Relaxed structures from a DFT study of Cl at the coincidence interface of Cu(111) with β-Si3N4(0001)

They can include metastable forms and reference structures, such as a clean host or a free molecule. Learned potentials proposed many of the starting structures, and made any amorphous part.

A slab (ClCu60N32Si24, net moment 0.8 μB), relaxed in r2SCAN with the first 23 atoms held:
117
Lattice="7.5849 0 0 -3.7924 6.5687 0 0 0 37.65" pbc="T T F"
N 2.398 0.211 15.464
N 6.218 1.977 15.464
Si 0.215 2.674 15.516
N 0.006 4.386 15.549
N 2.779 4.402 15.464
Si -1.581 5.061 15.516
Si 1.384 5.423 15.516
Si 2.376 1.151 16.909
Si 5.415 1.488 16.909
N 1.024 2.183 16.947
N 3.798 2.197 16.91
Si 3.604 3.951 16.909
N -2.411 4.607 16.947
N 1.406 6.37 16.947
Cu 0.073 2.856 18.585
Cu -1.353 5.094 18.585
Cu 1.298 5.21 18.585
Cu 3.698 0.677 18.944
Cu 5.165 2.87 18.944
Cu 2.532 3.043 18.944
Cu 1.276 0.68 18.962
Cu 6.373 0.77 18.962
Cu 3.747 5.14 18.962
Cl -2.51 4.649 4.897
N -0.016 4.405 6.537
Si -1.619 5.168 6.636
N 6.238 1.907 6.747
N 2.328 0.264 6.781
N 2.732 4.354 6.77
Si 0 2.744 6.97
Si 1.407 5.202 7.002
Si 5.395 1.504 8.126
Si 3.605 3.932 8.118
N -2.383 4.637 8.137
Si 2.427 1.199 8.169
N 3.817 2.21 8.165
N 1.036 2.255 8.242
N 1.307 6.356 8.243
N -0.004 4.386 9.644
Si -1.589 5.109 9.617
N 2.367 0.257 9.663
N 6.208 1.931 9.66
Si 0.184 2.665 9.702
N 2.824 4.431 9.657
Si 1.399 5.408 9.7
Si 2.411 1.175 11.111
Si 5.376 1.514 11.105
N 1.012 2.195 11.145
N 3.796 2.206 11.125
Si 3.61 3.925 11.096
N -2.391 4.623 11.099
N 1.396 6.36 11.143
N 2.388 0.227 12.572
N 6.208 1.964 12.573
Si 0.201 2.675 12.59
N 0.007 4.388 12.599
N 2.803 4.412 12.569
Si -1.577 5.073 12.563
Si 1.393 5.415 12.588
Si 2.408 1.171 14.014
Si 5.38 1.507 14.014
N 1.01 2.186 14.046
Si 3.608 3.916 14.011
N -2.398 4.618 14.034
N 1.409 6.357 14.046
N 3.797 2.198 14.058
Cu 0.005 4.387 20.655
Cu -1.215 2.215 20.939
Cu 1.266 2.21 20.926
Cu -2.511 4.383 20.927
Cu 2.495 4.416 20.938
Cu -1.267 6.528 20.938
Cu 1.258 6.567 20.928
Cu 0.004 0.008 20.982
Cu 3.797 2.197 20.959
Cu 0.002 1.478 23.006
Cu 2.522 1.46 22.987
Cu 5.067 1.471 22.989
Cu -1.251 3.669 22.959
Cu 1.245 3.67 22.955
Cu 3.783 3.669 22.987
Cu -2.527 5.843 23.007
Cu -0.002 5.832 22.959
Cu 2.52 5.85 23.005
Cu 3.792 0.737 25.037
Cu -0.002 2.937 25.049
Cu 2.516 2.931 25.035
Cu 5.053 2.938 25.036
Cu 1.253 5.121 25.049
Cu 1.254 0.742 25.061
Cu 6.319 0.737 25.062
Cu -1.265 5.116 25.051
Cu 3.79 5.125 25.061
Cu 2.519 0.012 27.102
Cu 5.047 0.011 27.11
Cu 7.575 0.014 27.141
Cu -1.272 2.205 27.1
Cu 1.253 2.206 27.111
Cu 3.782 2.203 27.096
Cu -2.535 4.395 27.112
Cu -0.01 4.392 27.124
Cu 2.517 4.394 27.1
Cu 2.497 1.465 29.137
Cu 5.06 1.467 29.137
Cu 3.777 3.685 29.137
Cu -0.016 1.512 29.185
Cu -1.263 3.674 29.185
Cu 1.235 3.676 29.188
Cu -2.512 5.839 29.184
Cu -0.015 5.836 29.186
Cu 2.483 5.835 29.187
Cu 1.248 0.746 31.134
Cu 6.308 0.743 31.136
Cu 3.779 0.787 31.123
Cu 2.553 2.913 31.123
Cu 5.005 2.912 31.122
Cu 3.782 5.127 31.135
